Relaxed crystal structures

Hf3S4 (Cmmm), relaxed in r2SCAN:
{"group": "Cmmm", "cell": {"a": 7.283, "b": 10.06, "c": 3.613}, "sites": [["Hf", "2a", 0, 0, 0], ["Hf", "4f", 0.25, 0.25, 0.5], ["S", "4h", 0.2529, 0, 0.5], ["S", "4i", 0, 0.2605, 0]]}

Ti3S4 (C2/m), relaxed in r2SCAN:
{"group": "I2/m", "cell": {"a": 6.014, "b": 3.378, "c": 11.852, "beta": 90.43}, "sites": [["Ti", "2a", 0, 0, 0], ["Ti", "4i", 0.977, 0, 0.2548], ["S", "4i", 0.3356, 0, 0.3691], ["S", "4i", 0.3294, 0, 0.8792]]}

Cu3S4 (Fd-3m), relaxed in r2SCAN:
{"group": "Fd-3m", "origin": 2, "cell": {"a": 9.719}, "sites": [["Cu", "8a", 0.125, 0.125, 0.125], ["Cu", "16d", 0.5, 0.5, 0.5], ["S", "32e", 0.2574, 0.2574, 0.2574]]}
